Relaxed surfaces of RaAcS2 (R-3m)

Miller indices refer to the conventional cell with roughly a = 4.4 Å, c = 22.2 Å. A slab's termination, or an adsorbate's site, needn't be the most stable one. Unless it was free, the lattice is the bulk crystal's, which may come from another functional.

A (0001) slab with Ra beyond the crystal's formula (2 Ac, 3 Ra and 4 S atoms), relaxed in r2SCAN:
9
Lattice="4.4395 0 0 -2.2197 3.8447 0 0 0 30.7846" pbc="T T F"
Ra 0 0 7.9
S 0 2.563 10.023
Ac 2.22 1.282 11.662
S 0 0 13.354
Ra 0 2.563 15.392
S 2.22 1.282 17.431
Ac 0 0 19.122
S 0 2.563 20.762
Ra 2.22 1.282 22.885

A (0001) slab with AcRa2 beyond the crystal's formula (2 Ac, 3 Ra and 2 S atoms), relaxed in r2SCAN:
7
Lattice="4.4395 0 0 -2.2197 3.8447 0 0 0 30.7846" pbc="T T F"
Ra 0 0 7.873
Ac 2.22 1.282 11.575
S 0 0 13.362
Ra 0 2.563 15.392
S 2.22 1.282 17.423
Ac 0 0 19.209
Ra 2.22 1.282 22.911

A (0001) slab (4 Ac, 4 Ra and 8 S atoms), relaxed in r2SCAN:
16
Lattice="4.4395 0 0 0 7.6894 0 0 0 30.7846" pbc="T T F"
Ra 0 0.231 7.955
S 2.22 6.506 9.994
S 0 2.485 10.137
Ac 0 5.119 11.573
Ac 2.22 1.293 11.728
S 2.22 3.887 13.314
S 0 7.641 13.354
Ra 0 2.577 15.382
Ra 2.22 6.394 15.402
S 2.22 1.33 17.431
S 0 5.084 17.471
Ac 0 7.678 19.057
Ac 2.22 3.852 19.211
S 2.22 6.486 20.648
S 0 2.465 20.79
Ra 2.22 1.051 22.829

A (0001) slab with AcS2 beyond the crystal's formula (2 Ac, 1 Ra and 4 S atoms), relaxed in r2SCAN:
7
Lattice="4.4395 0 0 -2.2197 3.8447 0 0 0 26.6974" pbc="T T F"
S 0 0 8.173
Ac 0 2.563 9.401
S 2.22 1.282 11.354
Ra 0 0 13.349
S 0 2.563 15.344
Ac 2.22 1.282 17.296
S 0 0 18.525
